Relaxed point defects in AgCuAl2Se4 (I-4)

Each is one defect in a periodic cell, named by the atoms that it adds and removes. Nearby atoms may have rearranged, and its site needn't be the most stable one. Unless it was free, the lattice is the bulk crystal's, which may come from another functional.

Ag in place of one Se atom (Ag7Al12Cu6Se23, charge -2, atomic moments summing to 0.5 μB), relaxed in r2SCAN:
48
Lattice="2.8875 -8.6625 -5.5339 2.8875 8.6625 -5.5339 8.6625 -2.8875 5.5339" pbc="T T T"
Cu 5.769 -2.683 -8.47
Al 8.251 -0.152 -8.414
Cu 5.235 3.181 -7.863
Se 4.407 -4.328 -7.283
Se 4.399 1.144 -6.989
Se 7.137 -1.616 -6.77
Al 5.336 -5.935 -5.696
Ag 3.001 2.91 -5.658
Ag 2.94 -2.961 -5.626
Al 5.798 -0.142 -5.506
Ag 8.795 -3.131 -5.319
Ag 4.023 -8.093 -5.101
Se 12.915 -4.265 -4.297
Se 6.952 -4.574 -4.138
Se 10.258 -1.352 -4.067
Se 7.112 1.349 -4.149
Se 4.454 4.454 -4.128
Se 4.376 -1.401 -4.047
Ag 4.684 -6.399 -3.16
Al 11.518 -2.982 -2.853
Cu 8.574 -5.876 -2.796
Al 5.757 -2.964 -2.844
Cu 2.822 0.034 -2.757
Cu 8.631 -0.01 -2.798
Al 5.78 2.891 -2.834
Se 4.229 1.636 -1.551
Se 7.335 -7.573 -1.54
Se 9.982 -4.289 -1.531
Se 7.257 -1.6 -1.514
Se 10.019 1.551 -1.498
Se 7.344 4.193 -1.531
Se 10.261 -10.127 -1.351
Se 4.206 -4.175 -1.408
Se 1.432 -1.444 -1.383
Ag 5.871 -5.918 -0.206
Al 8.755 -8.746 -0.079
Al 8.656 -2.915 -0.066
Ag 5.625 -0.034 -0.093
Al 2.882 -2.745 0.034
Al 8.664 2.878 -0.018
Se 9.983 -1.508 1.343
Se 9.951 -7.245 1.42
Se 7.303 -4.274 1.374
Se 7.282 1.479 1.364
Se 4.254 -1.545 1.551
Al 8.625 -0.013 2.714
Al 8.66 -5.721 2.763
Cu 5.905 -2.837 2.8

Ag in place of one Al atom (Ag7Al11Cu6Se24, charge -2), loosely relaxed in r2SCAN:
48
Lattice="2.8875 -8.6625 -5.5339 2.8875 8.6625 -5.5339 8.6625 -2.8875 5.5339" pbc="T T T"
Ag 5.79 -0.011 -11.03
Cu 5.818 -2.905 -8.327
Al 8.666 -0.045 -8.297
Cu 5.727 2.909 -8.234
Se 4.44 -4.45 -6.973
Se 7.164 -1.391 -7.003
Se 4.427 1.29 -6.949
Al 5.74 -5.883 -5.52
Ag 2.902 -2.885 -5.531
Ag 8.659 -2.901 -5.451
Al 5.873 -0.028 -5.526
Al 5.664 5.792 -5.532
Se 7.243 1.25 -4.183
Se 4.333 4.47 -4.194
Se 7.049 -4.441 -4.067
Se 10.296 -1.365 -4.06
Se 4.45 -1.348 -4.084
Se 4.394 -7.143 -3.975
Se 12.919 -4.421 -4.015
Cu 8.681 -5.766 -2.803
Al 5.741 -2.89 -2.776
Al 11.596 -2.892 -2.756
Cu 8.655 -0.083 -2.822
Cu 2.823 0.004 -2.783
Al 11.491 2.881 -2.776
Ag 5.8 2.868 -2.701
Se 10.103 -9.949 -1.46
Se 7.341 -7.361 -1.5
Se 10.029 -4.206 -1.469
Se 7.28 -1.571 -1.464
Se 1.467 -1.543 -1.522
Se 9.95 1.57 -1.512
Se 4.214 -4.173 -1.447
Se 4.106 1.405 -1.349
Se 7.428 4.387 -1.343
Ag 5.768 -5.788 -0.062
Ag 11.521 0.041 -0.083
Al 8.69 -8.666 -0.016
Al 8.651 -2.882 -0.018
Al 8.686 2.984 -0.019
Ag 5.762 -0.001 0.052
Se 7.317 -4.245 1.418
Se 9.981 -1.501 1.41
Se 7.374 1.551 1.431
Se 9.98 -7.285 1.461
Se 4.194 -1.569 1.467
Al 8.706 0.049 2.745
Cu 5.847 -2.851 2.811

Ag in place of one Al atom (Ag7Al11Cu6Se24, charge -1, atomic moments summing to 0.8 μB), relaxed in r2SCAN:
48
Lattice="2.8875 -8.6625 -5.5339 2.8875 8.6625 -5.5339 8.6625 -2.8875 5.5339" pbc="T T T"
Ag 5.786 0.003 -11.035
Cu 5.832 -2.925 -8.353
Al 8.66 -0.035 -8.293
Cu 5.729 2.909 -8.241
Se 4.448 -4.451 -6.978
Se 7.161 -1.395 -7
Se 4.427 1.305 -6.944
Al 5.737 -5.871 -5.502
Ag 2.907 -2.889 -5.532
Ag 8.671 -2.922 -5.472
Al 5.855 -0.034 -5.526
Al 5.702 5.788 -5.543
Se 7.232 1.266 -4.177
Se 4.336 4.44 -4.214
Se 7.061 -4.438 -4.068
Se 10.28 -1.375 -4.072
Se 4.443 -1.345 -4.074
Se 4.392 -7.144 -3.978
Se 12.929 -4.41 -4.009
Cu 8.68 -5.77 -2.8
Al 5.749 -2.889 -2.778
Cu 8.665 -0.056 -2.822
Cu 2.811 0.006 -2.756
Al 11.502 2.885 -2.79
Al 11.589 -2.888 -2.737
Ag 5.787 2.882 -2.688
Se 10.095 -9.948 -1.455
Se 7.338 -7.358 -1.499
Se 4.227 -4.184 -1.453
Se 10.03 -4.215 -1.466
Se 1.463 -1.553 -1.499
Se 7.288 -1.561 -1.466
Se 9.954 1.584 -1.499
Se 4.101 1.416 -1.356
Se 7.449 4.377 -1.37
Ag 5.775 -5.793 -0.07
Ag 11.482 0.028 -0.094
Al 8.685 -8.659 -0.014
Al 8.654 -2.891 -0.017
Ag 5.756 -0.005 0.035
Al 8.682 2.98 0.011
Se 7.312 -4.244 1.418
Se 9.982 -1.512 1.423
Se 7.363 1.542 1.432
Se 9.984 -7.288 1.46
Se 4.196 -1.559 1.466
Cu 5.85 -2.838 2.798
Al 8.7 0.044 2.754

Cu in place of one Se atom (Ag6Al12Cu7Se23, charge +1), loosely relaxed in r2SCAN:
48
Lattice="2.8875 -8.6625 -5.5339 2.8875 8.6625 -5.5339 8.6625 -2.8875 5.5339" pbc="T T T"
Cu 5.771 -2.907 -8.246
Cu 5.43 3.159 -8.078
Se 4.467 1.276 -7.059
Se 4.431 -4.512 -6.977
Se 7.164 -1.324 -7.013
Ag 2.95 -2.847 -5.627
Ag 2.965 2.873 -5.592
Ag 2.98 -8.58 -5.485
Al 5.67 -5.933 -5.466
Ag 8.639 -2.937 -5.523
Al 5.827 -0.01 -5.519
Ag 8.704 2.835 -5.524
Al 5.777 5.752 -5.52
Se 7.036 -4.483 -4.103
Se 12.95 -4.416 -4.092
Se 4.451 -1.358 -4.1
Se 10.221 -1.365 -4.107
Se 7.105 1.373 -4.051
Se 4.443 4.403 -4.053
Cu 4.184 -6.983 -3.78
Al 5.764 -8.654 -2.854
Cu 8.661 -5.772 -2.818
Al 5.772 -2.901 -2.81
Al 11.546 -2.911 -2.833
Cu 2.898 -0.001 -2.786
Cu 8.672 -0.003 -2.771
Al 5.757 2.877 -2.722
Se 7.301 -7.34 -1.528
Se 4.265 -4.254 -1.461
Se 10.03 -4.217 -1.511
Se 7.303 -1.582 -1.503
Se 10.061 1.552 -1.484
Se 7.319 4.215 -1.454
Se 10.083 -9.989 -1.432
Se 1.55 -1.537 -1.437
Se 4.227 1.514 -1.428
Al 8.641 -8.663 -0.038
Al 8.678 -2.885 -0.04
Ag 5.826 -0.006 -0.019
Al 8.703 2.876 -0.022
Se 9.963 -7.209 1.366
Se 7.325 -4.218 1.436
Se 4.239 -1.53 1.436
Se 10.03 -1.529 1.408
Se 7.367 1.531 1.443
Al 8.696 -0.009 2.723
Al 8.649 -5.718 2.766
Cu 5.8 -2.863 2.782

Cu in place of one Se atom (Ag6Al12Cu7Se23, charge -1), loosely relaxed in r2SCAN:
48
Lattice="2.8875 -8.6625 -5.5339 2.8875 8.6625 -5.5339 8.6625 -2.8875 5.5339" pbc="T T T"
Cu 5.819 -2.644 -8.47
Al 8.462 0.181 -8.126
Cu 5.676 2.891 -8.023
Se 4.41 -4.272 -7.318
Se 4.39 1.212 -6.926
Se 7.169 -1.465 -6.829
Al 5.376 -5.964 -5.926
Ag 2.923 -3.026 -5.569
Al 5.772 -0.112 -5.472
Al 11.658 -0.067 -5.451
Ag 2.918 2.911 -5.525
Ag 3.672 -7.785 -5.386
Ag 8.574 -3.168 -5.332
Se 12.966 -4.21 -4.274
Se 10.215 -1.424 -4.064
Se 7.123 1.33 -4.097
Se 4.479 4.447 -4.095
Se 6.804 -4.732 -4.04
Se 4.389 -1.436 -4.034
Cu 4.97 -6.482 -3.629
Cu 8.647 -5.806 -2.782
Al 5.749 -2.984 -2.784
Al 11.557 -2.957 -2.793
Cu 8.676 -0.031 -2.769
Al 5.811 2.898 -2.82
Cu 2.821 -0.009 -2.736
Se 4.279 1.579 -1.578
Se 10.028 -4.276 -1.47
Se 7.276 -1.616 -1.494
Se 10.037 1.565 -1.47
Se 7.305 4.236 -1.472
Se 10.149 -10.034 -1.398
Se 4.265 -4.231 -1.352
Se 7.46 -7.419 -1.343
Se 1.466 -1.466 -1.32
Ag 5.896 -5.852 -0.001
Al 8.659 -2.92 -0.026
Ag 5.694 -0.051 -0.043
Al 8.705 2.937 -0.012
Al 2.924 -2.791 0.059
Se 9.964 -1.517 1.413
Se 7.29 1.548 1.351
Se 7.345 -4.233 1.497
Se 10.064 -7.326 1.576
Se 4.155 -1.416 1.569
Al 8.604 0.044 2.696
Al 8.706 -5.732 2.825
Cu 5.767 -2.79 2.794

Cu in place of one Se atom (Ag6Al12Cu7Se23, charge -3), relaxed in r2SCAN:
48
Lattice="2.8875 -8.6625 -5.5339 2.8875 8.6625 -5.5339 8.6625 -2.8875 5.5339" pbc="T T T"
Cu 5.77 -2.795 -8.401
Cu 5.656 2.83 -8.311
Al 8.823 0.102 -8.006
Se 4.436 -4.454 -7.212
Se 7.212 -1.51 -6.891
Se 4.367 1.21 -6.872
Ag 7.793 2.107 -6.616
Al 5.469 -6.125 -5.691
Ag 2.921 -3.099 -5.554
Al 5.844 -0.108 -5.523
Ag 8.582 -3.074 -5.24
Ag 2.939 -6.963 -5.135
Se 12.951 -4.279 -4.201
Se 4.45 -1.437 -4.09
Se 7.203 1.351 -4.136
Se 4.5 4.465 -4.142
Se 6.911 -4.688 -4.019
Se 10.337 -1.442 -4.044
Cu 4.809 -6.874 -3.586
Al 5.831 2.901 -2.871
Al 5.801 -2.954 -2.796
Cu 2.839 -0.067 -2.764
Cu 8.8 -0.013 -2.804
Al 11.571 -2.993 -2.724
Cu 8.569 -5.933 -2.649
Se 4.298 1.568 -1.635
Se 10.023 -4.318 -1.452
Se 7.342 -1.557 -1.527
Se 10.009 1.67 -1.464
Se 7.261 4.247 -1.463
Se 4.211 -4.026 -1.38
Se 1.346 -1.255 -1.25
Se 7.652 -7.536 -1.088
Ag 5.725 -0.005 -0.071
Ag 11.57 0.101 -0.062
Al 8.628 -2.948 -0.046
Al 2.839 -2.666 -0.01
Al 8.658 2.957 0.023
Al 9.192 -8.849 0.257
Se 7.212 -4.378 1.22
Se 10.024 -1.552 1.314
Se 7.305 1.543 1.395
Se 4.211 -1.453 1.506
Se 9.979 -7.056 1.755
Cu 5.728 -3.029 2.557
Al 8.651 -0.05 2.627
Al 8.6 -5.485 2.837
Se 7.215 -1.512 3.798

Cu in place of one Se atom (Ag6Al12Cu7Se23, charge -2, atomic moments summing to 0.5 μB), loosely relaxed in r2SCAN:
48
Lattice="2.8875 -8.6625 -5.5339 2.8875 8.6625 -5.5339 8.6625 -2.8875 5.5339" pbc="T T T"
Cu 5.797 -2.736 -8.452
Cu 5.783 2.863 -8.177
Al 8.725 0.104 -8.049
Se 4.422 -4.365 -7.261
Se 7.201 -1.504 -6.882
Se 4.389 1.221 -6.928
Ag 7.819 2.109 -6.551
Al 5.437 -6.002 -5.774
Ag 2.904 -3.053 -5.568
Ag 2.898 2.899 -5.551
Al 5.815 -0.109 -5.523
Ag 8.587 -3.134 -5.309
Ag 3.122 -7.063 -5.09
Se 12.951 -4.259 -4.241
Se 4.422 -1.434 -4.09
Se 10.292 -1.448 -4.074
Se 7.168 1.325 -4.114
Se 4.48 4.445 -4.138
Se 6.863 -4.692 -4.017
Cu 5.005 -6.656 -3.568
Al 5.803 2.887 -2.859
Al 11.57 -2.986 -2.758
Al 5.778 -2.935 -2.787
Cu 2.833 -0.076 -2.756
Cu 8.77 -0.029 -2.792
Cu 8.64 -5.87 -2.733
Se 4.253 1.569 -1.614
Se 10.105 -10.118 -1.538
Se 10.022 -4.289 -1.463
Se 7.323 -1.562 -1.512
Se 10.042 1.599 -1.467
Se 7.277 4.207 -1.471
Se 4.231 -4.023 -1.341
Se 1.364 -1.354 -1.299
Se 7.576 -7.425 -1.191
Ag 5.674 -0.029 -0.068
Al 8.616 -2.951 -0.029
Al 2.848 -2.684 0.031
Al 8.689 2.923 -0.002
Al 8.947 -8.774 0.138
Se 7.251 -4.393 1.287
Se 9.967 -1.558 1.38
Se 7.298 1.522 1.365
Se 4.219 -1.47 1.563
Se 10.05 -7.246 1.661
Cu 5.785 -3.016 2.635
Al 8.626 -0.011 2.674
Al 8.656 -5.628 2.803

Cu in place of one Se atom (Ag6Al12Cu7Se23, charge -4, atomic moments summing to 0.5 μB), loosely relaxed in r2SCAN:
48
Lattice="2.8875 -8.6625 -5.5339 2.8875 8.6625 -5.5339 8.6625 -2.8875 5.5339" pbc="T T T"
Cu 5.763 -2.779 -8.418
Cu 5.69 2.789 -8.316
Se 4.424 -4.437 -7.233
Se 7.213 -1.503 -6.906
Se 4.336 1.208 -6.889
Ag 7.761 2.1 -6.627
Al 5.428 -6.122 -5.681
Al 5.867 -0.071 -5.56
Ag 2.918 -3.109 -5.522
Ag 2.939 -6.984 -5.156
Ag 8.551 -3.077 -5.238
Se 12.927 -4.267 -4.212
Se 4.509 4.495 -4.156
Se 4.472 -1.411 -4.106
Se 7.204 1.365 -4.113
Se 6.896 -4.688 -4.007
Se 10.276 -1.443 -4.034
Cu 4.824 -6.889 -3.594
Al 5.82 2.915 -2.876
Al 5.793 -2.94 -2.789
Cu 2.852 -0.077 -2.756
Cu 8.784 0.004 -2.773
Al 11.538 -2.983 -2.737
Cu 8.54 -5.967 -2.629
Al 5.955 -8.559 -2.535
Se 4.281 1.595 -1.634
Se 10.02 -4.343 -1.458
Se 7.34 -1.556 -1.508
Se 10.019 1.692 -1.46
Se 7.25 4.253 -1.46
Se 4.212 -3.98 -1.368
Se 1.338 -1.201 -1.207
Se 7.65 -7.577 -1.06
Al 8.642 -2.957 -0.052
Ag 5.689 -0.008 -0.077
Ag 11.573 0.117 -0.062
Al 2.877 -2.609 -0.005
Al 8.643 2.959 0.022
Al 9.209 -8.897 0.294
Se 7.256 -4.416 1.203
Se 10.043 -1.561 1.304
Se 7.294 1.541 1.387
Se 4.282 -1.511 1.548
Se 9.987 -7.07 1.795
Cu 5.777 -3.107 2.552
Al 8.651 -0.057 2.604
Al 8.648 -5.463 2.858
Se 7.219 -1.515 3.743

Cu in place of one Al atom (Ag6Al11Cu7Se24, charge -2), relaxed in r2SCAN:
48
Lattice="2.8875 -8.6625 -5.5339 2.8875 8.6625 -5.5339 8.6625 -2.8875 5.5339" pbc="T T T"
Ag 5.781 -0.013 -11.041
Cu 5.838 -2.917 -8.363
Al 8.664 -0.04 -8.298
Cu 5.76 2.897 -8.255
Se 4.431 -4.449 -6.988
Se 7.148 -1.362 -6.991
Se 4.423 1.306 -6.959
Al 5.787 -5.861 -5.561
Ag 2.905 -2.888 -5.532
Ag 8.705 -2.925 -5.517
Al 5.862 0.011 -5.498
Ag 8.629 2.832 -5.532
Ag 2.903 2.96 -5.545
Al 5.685 5.754 -5.501
Se 7.067 -4.423 -4.08
Se 4.448 -1.351 -4.079
Se 10.258 -1.36 -4.062
Se 7.111 1.352 -4.07
Se 4.453 4.392 -4.082
Se 4.431 -7.142 -4.026
Se 12.891 -4.429 -4.045
Cu 8.675 -5.768 -2.802
Al 5.75 -2.891 -2.772
Al 11.587 -2.886 -2.763
Cu 8.617 -0.018 -2.832
Al 11.514 2.885 -2.768
Cu 2.884 0.038 -2.725
Cu 5.785 2.877 -2.745
Cu 8.661 5.75 -2.694
Se 10.063 -9.973 -1.469
Se 7.323 -7.347 -1.484
Se 10.029 -4.206 -1.467
Se 1.503 -1.556 -1.495
Se 7.281 -1.564 -1.457
Se 4.23 1.552 -1.461
Se 9.988 1.559 -1.489
Se 7.306 4.227 -1.455
Se 4.235 -4.191 -1.439
Al 8.676 -8.669 -0.012
Al 8.651 -2.881 -0.009
Ag 5.713 0.03 0.004
Al 8.646 2.961 -0.047
Se 7.32 -4.25 1.434
Se 9.992 -1.514 1.43
Se 7.358 1.533 1.431
Se 9.986 -7.296 1.459
Se 4.208 -1.554 1.463
Al 8.691 0.03 2.747

Cu in place of one Al atom (Ag6Al11Cu7Se24, charge -1, atomic moments summing to 0.8 μB), relaxed in r2SCAN:
48
Lattice="2.8875 -8.6625 -5.5339 2.8875 8.6625 -5.5339 8.6625 -2.8875 5.5339" pbc="T T T"
Ag 5.777 -0.002 -11.048
Cu 5.84 -2.927 -8.369
Al 8.659 -0.025 -8.293
Cu 5.76 2.899 -8.26
Se 4.437 -4.452 -6.991
Se 7.148 -1.364 -6.989
Se 4.422 1.316 -6.961
Al 5.776 -5.842 -5.534
Ag 2.908 -2.89 -5.535
Ag 8.707 -2.93 -5.526
Al 5.841 0.002 -5.506
Ag 8.646 2.839 -5.538
Al 5.73 5.746 -5.51
Se 7.081 -4.419 -4.077
Se 4.445 -1.352 -4.074
Se 10.248 -1.363 -4.07
Se 7.113 1.361 -4.082
Se 4.449 4.366 -4.093
Se 4.424 -7.142 -4.027
Se 12.899 -4.425 -4.046
Cu 8.673 -5.774 -2.798
Al 5.757 -2.891 -2.774
Al 11.579 -2.885 -2.752
Cu 8.628 0 -2.818
Al 11.527 2.886 -2.78
Cu 2.868 0.031 -2.716
Cu 5.775 2.871 -2.733
Cu 8.664 5.769 -2.71
Se 10.058 -9.97 -1.465
Se 7.321 -7.345 -1.482
Se 10.028 -4.214 -1.467
Se 1.505 -1.569 -1.47
Se 7.285 -1.553 -1.458
Se 4.207 1.555 -1.462
Se 9.993 1.571 -1.476
Se 7.32 4.233 -1.475
Se 4.25 -4.205 -1.445
Al 8.673 -8.663 -0.011
Al 8.656 -2.891 -0.009
Ag 5.714 0.026 -0.007
Ag 11.535 0.051 -0.024
Al 8.641 2.957 -0.026
Se 7.32 -4.245 1.44
Se 9.993 -1.523 1.441
Se 7.347 1.528 1.429
Se 9.991 -7.298 1.458
Se 4.209 -1.541 1.461
Al 8.684 0.027 2.753

Al in place of one Se atom (Ag6Al13Cu6Se23, charge +1), relaxed in r2SCAN:
48
Lattice="2.8875 -8.6625 -5.5339 2.8875 8.6625 -5.5339 8.6625 -2.8875 5.5339" pbc="T T T"
Cu 5.826 -2.658 -8.442
Al 8.707 -0.067 -7.929
Cu 5.537 3.06 -7.915
Se 4.372 -4.268 -7.296
Se 4.465 1.185 -6.983
Se 7.194 -1.534 -6.752
Al 5.475 -5.87 -5.972
Ag 3.705 -7.715 -5.663
Ag 3.008 2.887 -5.617
Al 5.805 -0.102 -5.437
Al 11.678 -0.077 -5.427
Al 5.748 5.88 -5.421
Ag 8.592 -3.273 -5.217
Se 13.011 -4.217 -4.28
Se 10.221 -1.419 -4.068
Se 7.13 1.346 -4.073
Se 4.447 4.438 -4.067
Se 6.646 -4.832 -3.991
Se 4.348 -1.392 -4.042
Al 4.673 -6.721 -3.528
Cu 8.663 -5.765 -2.864
Al 11.571 -2.974 -2.838
Al 5.667 -2.934 -2.777
Cu 8.686 -0.022 -2.768
Al 5.814 2.911 -2.801
Cu 2.765 0.052 -2.735
Se 4.28 1.556 -1.557
Se 10.018 -4.266 -1.514
Se 7.271 -1.633 -1.545
Se 10.054 1.555 -1.476
Se 7.297 4.249 -1.451
Se 10.138 -10.01 -1.442
Se 7.498 -7.381 -1.324
Se 4.257 -4.214 -1.29
Se 1.473 -1.454 -1.324
Ag 11.568 -5.848 -0.053
Al 8.669 -2.903 -0.056
Ag 5.758 -0.057 -0.067
Ag 5.897 -5.858 0.038
Al 8.741 2.948 -0.029
Se 7.295 1.572 1.316
Se 9.984 -1.475 1.359
Se 10.049 -7.263 1.549
Se 7.35 -4.206 1.475
Se 4.215 -1.433 1.557
Al 8.597 0.059 2.639
Al 8.668 -5.698 2.828
Cu 5.787 -2.846 2.801

Al in place of one Se atom (Ag6Al13Cu6Se23, charge +3), relaxed in r2SCAN:
48
Lattice="2.8875 -8.6625 -5.5339 2.8875 8.6625 -5.5339 8.6625 -2.8875 5.5339" pbc="T T T"
Al 8.693 -0.101 -8.154
Cu 5.757 -3.157 -8.085
Cu 5.489 3.114 -8.015
Se 4.448 1.253 -7.038
Se 7.109 -1.429 -6.921
Se 4.192 -4.484 -6.812
Al 6.425 -4.944 -6.31
Ag 8.554 -3.136 -5.581
Ag 2.944 2.872 -5.635
Al 5.811 0.013 -5.502
Al 11.62 -0.088 -5.424
Al 5.642 5.857 -5.422
Se 7.276 1.37 -4.204
Se 10.199 -1.507 -4.134
Se 12.932 -4.574 -3.955
Se 4.429 -1.261 -4.043
Se 4.448 4.343 -4.045
Se 6.801 -4.668 -3.897
Al 5.014 -6.245 -2.88
Al 5.941 2.816 -2.866
Cu 8.767 -5.863 -2.765
Al 11.544 -2.977 -2.789
Al 5.773 -2.729 -2.766
Cu 8.744 -0.037 -2.825
Cu 2.864 0.114 -2.77
Cu 8.663 5.802 -2.738
Se 9.951 -4.206 -1.492
Se 1.556 -1.496 -1.469
Se 7.31 -1.482 -1.477
Se 10.049 1.547 -1.496
Se 4.328 1.636 -1.544
Se 10.055 -9.991 -1.442
Se 7.429 -7.421 -1.423
Se 4.25 -4.126 -1.426
Se 7.346 4.186 -1.446
Ag 5.913 -5.734 -0.237
Ag 11.244 5.488 -0.168
Al 8.635 -2.857 -0.013
Ag 5.719 0.009 -0.026
Al 8.705 2.816 0.022
Ag 11.472 -5.571 0.067
Se 7.287 -4.217 1.441
Se 10.02 -1.499 1.398
Se 7.319 1.468 1.416
Se 9.994 -7.239 1.463
Se 4.202 -1.502 1.474
Al 8.666 -0.038 2.706
Al 8.637 -5.717 2.773

Al in place of one Se atom (Ag6Al13Cu6Se23, charge -1), loosely relaxed in r2SCAN:
48
Lattice="2.8875 -8.6625 -5.5339 2.8875 8.6625 -5.5339 8.6625 -2.8875 5.5339" pbc="T T T"
Cu 5.352 2.442 -8.598
Cu 5.884 -2.82 -8.406
Al 8.707 -0.044 -8.226
Se 4.466 -4.355 -7.169
Se 7.19 -1.452 -6.896
Se 4.303 1.224 -6.793
Al 5.76 -5.771 -5.684
Ag 2.979 -2.94 -5.558
Al 5.82 -0.098 -5.497
Ag 8.768 -2.921 -5.403
Ag 13.913 -2.146 -5.002
Se 7.136 -4.459 -4.093
Se 12.891 -4.41 -4.119
Se 7.187 1.33 -4.128
Se 4.529 4.419 -4.143
Al 4.485 -7.097 -4.038
Se 4.462 -1.397 -4.017
Se 10.327 -1.364 -4.025
Al 5.852 2.875 -2.861
Al 5.813 -2.96 -2.783
Cu 8.694 -0.039 -2.774
Cu 8.643 -5.837 -2.741
Al 11.572 -2.96 -2.718
Cu 2.864 -0.049 -2.692
Se 9.963 -9.938 -1.635
Se 4.185 -4.263 -1.587
Se 4.319 1.6 -1.584
Se 7.307 -1.577 -1.465
Se 10.031 1.589 -1.486
Se 7.31 4.227 -1.491
Se 7.367 -7.379 -1.359
Se 10.019 -4.279 -1.446
Se 1.418 -1.402 -1.279
Ag 5.754 -5.728 -0.117
Al 2.92 -2.856 -0.086
Al 8.682 -2.891 -0.019
Ag 5.731 0.018 -0.045
Al 8.657 2.899 -0.035
Al 8.799 -8.648 0.059
Ag 11.487 0.088 0.067
Se 7.345 -4.264 1.409
Se 4.258 -1.57 1.418
Se 7.325 1.534 1.397
Se 10.01 -7.189 1.535
Se 9.998 -1.548 1.461
Cu 5.764 -2.963 2.671
Al 8.688 0.043 2.706
Al 8.683 -5.659 2.836

Al in place of one Se atom (Ag6Al13Cu6Se23, charge -3), loosely relaxed in r2SCAN:
48
Lattice="2.8875 -8.6625 -5.5339 2.8875 8.6625 -5.5339 8.6625 -2.8875 5.5339" pbc="T T T"
Cu 5.743 -2.718 -8.369
Cu 5.433 3.024 -7.982
Se 4.494 -4.406 -7.16
Se 7.187 -1.378 -6.953
Se 4.267 1.238 -6.774
Al 5.57 -5.991 -5.503
Ag 2.97 -3.034 -5.549
Al 5.823 -0.094 -5.532
Ag 2.89 3.068 -5.486
Ag 8.692 -2.873 -5.415
Se 12.901 -4.269 -4.207
Se 7.139 -4.46 -4.111
Se 4.486 -1.434 -4.056
Se 7.141 1.364 -4.12
Se 4.514 4.505 -4.075
Se 10.294 -1.344 -4.018
Al 4.07 -6.744 -3.748
Al 5.565 -8.514 -3.046
Al 5.818 -3.002 -2.788
Cu 2.926 0.034 -2.806
Cu 8.659 -0.015 -2.776
Al 5.823 2.913 -2.811
Al 11.46 2.941 -2.791
Cu 8.595 -5.813 -2.704
Al 11.56 -2.93 -2.743
Se 1.588 -1.626 -1.587
Se 7.303 -1.585 -1.469
Se 4.295 1.613 -1.544
Se 7.317 4.254 -1.469
Se 7.379 -7.485 -1.448
Se 10.038 -4.276 -1.427
Se 4.27 -4.197 -1.355
Se 9.965 1.609 -1.446
Se 10.227 -10.059 -1.336
Ag 5.926 -5.846 -0.091
Al 8.778 -8.685 0.01
Al 8.687 -2.889 -0.014
Al 2.973 -2.77 0.029
Ag 5.69 -0.016 -0.049
Al 8.622 2.936 0.059
Ag 0.936 0.109 0.189
Se 7.284 -4.173 1.447
Se 9.988 -1.495 1.426
Se 7.292 1.509 1.448
Se 9.928 -7.218 1.531
Se 4.269 -1.505 1.547
Al 8.656 0.025 2.782
Cu 5.858 -2.764 2.885

Al in place of one Se atom (Ag6Al13Cu6Se23, charge +2, atomic moments summing to 0.6 μB), loosely relaxed in r2SCAN:
48
Lattice="2.8875 -8.6625 -5.5339 2.8875 8.6625 -5.5339 8.6625 -2.8875 5.5339" pbc="T T T"
Cu 5.781 -2.73 -8.403
Al 8.767 -0.152 -7.994
Cu 5.495 3.077 -7.938
Se 4.336 -4.303 -7.245
Se 4.455 1.204 -6.993
Se 7.177 -1.494 -6.811
Al 5.527 -5.86 -5.957
Ag 2.99 2.882 -5.612
Ag 3.716 -7.758 -5.491
Al 5.809 -0.064 -5.446
Al 11.658 -0.07 -5.423
Al 5.73 5.855 -5.433
Ag 8.579 -3.217 -5.266
Se 13.021 -4.239 -4.25
Se 4.357 -1.381 -4.076
Se 10.21 -1.416 -4.073
Se 7.14 1.361 -4.072
Se 4.44 4.422 -4.056
Se 6.663 -4.809 -3.996
Al 4.688 -6.586 -3.4
Cu 8.671 -5.766 -2.884
Al 11.561 -2.967 -2.839
Al 5.67 -2.896 -2.792
Cu 2.774 0.029 -2.768
Cu 8.685 -0.014 -2.769
Al 5.822 2.911 -2.785
Se 7.273 -1.623 -1.553
Se 4.267 1.532 -1.559
Se 10.005 -4.261 -1.53
Se 10.054 1.556 -1.471
Se 10.178 -10.023 -1.381
Se 7.488 -7.397 -1.392
Se 7.301 4.253 -1.433
Se 4.254 -4.225 -1.335
Se 1.479 -1.43 -1.311
Ag 11.534 -5.811 -0.051
Al 8.659 -2.905 -0.065
Ag 5.774 -0.043 -0.082
Ag 5.896 -5.879 -0.014
Al 8.744 2.936 -0.019
Se 7.302 1.558 1.326
Se 9.984 -1.496 1.356
Se 10.018 -7.232 1.534
Se 7.331 -4.222 1.453
Se 4.262 -1.486 1.522
Al 8.596 0.024 2.628
Al 8.651 -5.677 2.844
Cu 5.841 -2.857 2.832

Al in place of one Se atom (Ag6Al13Cu6Se23, charge -2, atomic moments summing to 0.3 μB), relaxed in r2SCAN:
48
Lattice="2.8875 -8.6625 -5.5339 2.8875 8.6625 -5.5339 8.6625 -2.8875 5.5339" pbc="T T T"
Cu 5.357 2.463 -8.565
Cu 5.874 -2.82 -8.401
Al 8.674 -0.015 -8.279
Se 4.46 -4.367 -7.17
Se 7.186 -1.447 -6.903
Se 4.284 1.22 -6.786
Al 5.705 -5.795 -5.622
Ag 2.983 -2.942 -5.551
Al 5.819 -0.095 -5.511
Ag 8.778 -2.896 -5.409
Ag 13.979 -2.172 -5.03
Se 7.167 -4.435 -4.109
Se 12.877 -4.421 -4.13
Se 7.185 1.336 -4.137
Se 4.536 4.441 -4.145
Al 4.448 -7.052 -3.965
Se 4.472 -1.395 -4.014
Se 10.34 -1.36 -4.023
Al 5.845 2.88 -2.866
Al 5.816 -2.976 -2.781
Cu 8.695 -0.036 -2.779
Cu 8.616 -5.855 -2.735
Al 11.582 -2.963 -2.731
Cu 2.871 -0.049 -2.68
Se 9.968 -9.968 -1.657
Se 4.176 -4.214 -1.553
Se 4.304 1.631 -1.58
Se 10.019 -4.286 -1.459
Se 7.311 -1.575 -1.465
Se 10.026 1.595 -1.488
Se 7.311 4.219 -1.491
Se 7.384 -7.426 -1.348
Se 1.397 -1.392 -1.286
Ag 5.764 -5.744 -0.163
Al 2.935 -2.797 -0.076
Ag 5.689 0.005 -0.065
Al 8.69 -2.895 -0.028
Al 8.641 2.884 -0.022
Al 8.85 -8.677 0.061
Ag 11.491 0.11 0.075
Se 7.353 -4.28 1.384
Se 7.304 1.509 1.395
Se 10.013 -7.186 1.541
Se 4.279 -1.573 1.458
Se 10.002 -1.547 1.453
Cu 5.782 -2.996 2.661
Al 8.681 0.03 2.711
Al 8.696 -5.661 2.826
